Relaxed crystal structures

Ba4Ag2O (P21/m), relaxed in r2SCAN:
{"group": "P2_1/m", "cell": {"a": 7.778, "b": 8.06, "c": 9.286, "beta": 106.93}, "sites": [["Ba", "2e", 0.0658, 0.25, 0.3663], ["Ba", "2e", 0.0893, 0.25, 0.923], ["Ba", "4f", 0.4777, 0.0142, 0.2503], ["Ag", "2e", 0.7122, 0.25, 0.0473], ["Ag", "2e", 0.7439, 0.25, 0.5652], ["O", "2e", 0.2598, 0.25, 0.1944]]}

YAg2Sn5Te8 (I4/mmm), relaxed in r2SCAN:
{"group": "I4/mmm", "cell": {"a": 8.847, "c": 12.548}, "sites": [["Y", "2a", 0, 0, 0], ["Sn", "2b", 0, 0, 0.5], ["Ag", "4c", 0, 0.5, 0], ["Sn", "8f", 0.25, 0.25, 0.25], ["Te", "4e", 0, 0, 0.2462], ["Te", "8h", 0.2466, 0.2466, 0], ["Te", "4d", 0, 0.5, 0.25]]}

AgSc2Te3 (C2/m), relaxed in r2SCAN:
{"group": "C2/m", "cell": {"a": 7.255, "b": 12.551, "c": 7.375, "beta": 109.14}, "sites": [["Ag", "4g", 0, 0.163, 0], ["Sc", "2b", 0, 0.5, 0], ["Sc", "2c", 0, 0, 0.5], ["Sc", "4h", 0, 0.6703, 0.5], ["Te", "4i", 0.2575, 0, 0.2576], ["Te", "8j", 0.2491, 0.3349, 0.2525]]}

AgScTe2 (Fd-3m), relaxed in r2SCAN:
{"group": "Fd-3m", "origin": 2, "cell": {"a": 11.983}, "sites": [["Ag", "16c", 0, 0, 0], ["Sc", "16d", 0.5, 0.5, 0.5], ["Te", "32e", 0.2531, 0.2531, 0.2531]]}

AgZr3Te6 (P-31m), relaxed in r2SCAN:
{"group": "P-31m", "cell": {"a": 7, "c": 7.067}, "sites": [["Zr", "1a", 0, 0, 0], ["Zr", "2c", "1/3", "2/3", 0], ["Ag", "1b", 0, 0, 0.5], ["Te", "6k", 0.3393, 0, 0.2501]]}

AgTi3Te6 (P-31m), relaxed in r2SCAN:
{"group": "P-31m", "cell": {"a": 6.714, "c": 7.056}, "sites": [["Ti", "1a", 0, 0, 0], ["Ti", "2c", "1/3", "2/3", 0], ["Ag", "1b", 0, 0, 0.5], ["Te", "6k", 0.3405, 0, 0.2372]]}

AgScTi2Te6 (P-31m), relaxed in r2SCAN:
{"group": "P-31m", "cell": {"a": 6.848, "c": 6.862}, "sites": [["Sc", "1a", 0, 0, 0], ["Ti", "2c", "1/3", "2/3", 0], ["Ag", "1b", 0, 0, 0.5], ["Te", "6k", 0.3506, 0, 0.2442]]}

AgScZr2Te6 (P-31m), relaxed in r2SCAN:
{"group": "P-31m", "cell": {"a": 7.089, "c": 6.961}, "sites": [["Sc", "1a", 0, 0, 0], ["Zr", "2c", "1/3", "2/3", 0], ["Ag", "1b", 0, 0, 0.5], ["Te", "6k", 0.3395, 0, 0.2481]]}

AgScZr2Te6 (P312), relaxed in r2SCAN:
{"group": "P312", "cell": {"a": 7.103, "c": 6.975}, "sites": [["Zr", "1a", 0, 0, 0], ["Zr", "1c", "1/3", "2/3", 0], ["Sc", "1e", "2/3", "1/3", 0], ["Ag", "1b", 0, 0, 0.5], ["Te", "6l", 0.3367, 0.999, 0.2463]]}

AgScZrTiTe6 (P312), relaxed in r2SCAN:
{"group": "P312", "cell": {"a": 6.965, "c": 6.921}, "sites": [["Sc", "1a", 0, 0, 0], ["Ti", "1c", "1/3", "2/3", 0], ["Zr", "1e", "2/3", "1/3", 0], ["Ag", "1b", 0, 0, 0.5], ["Te", "6l", 0.3396, 0.9898, 0.2463]]}

AgScZrTiTe6 (P1), relaxed in r2SCAN:
{"group": "P1", "cell": {"a": 7.027, "b": 7.053, "c": 7.447, "alpha": 91.31, "beta": 88.77, "gamma": 120.3}, "sites": [["Sc", "1a", 0, 0, 0], ["Ti", "1a", 0.3379, 0.649, 0.015], ["Zr", "1a", 0.6768, 0.3377, -0.0108], ["Ag", "1a", 0.3575, 1.0216, 0.5732], ["Te", "1a", 0.3351, 0.9928, 0.213], ["Te", "1a", 0.0029, 0.3459, 0.2298], ["Te", "1a", 0.6552, 0.6646, 0.2297], ["Te", "1a", 0.0183, 0.6614, 0.773], ["Te", "1a", 0.3367, 0.3505, 0.7711], ["Te", "1a", 0.6635, 0.9789, 0.7749]]}

AgScZrTiTe6 (P312), relaxed in r2SCAN:
{"group": "P312", "cell": {"a": 6.995, "c": 7.104}, "sites": [["Ti", "1a", 0, 0, 0], ["Sc", "1c", "1/3", "2/3", 0], ["Zr", "1e", "2/3", "1/3", 0], ["Ag", "1b", 0, 0, 0.5], ["Te", "6l", 0.3274, 0.0005, 0.2383]]}
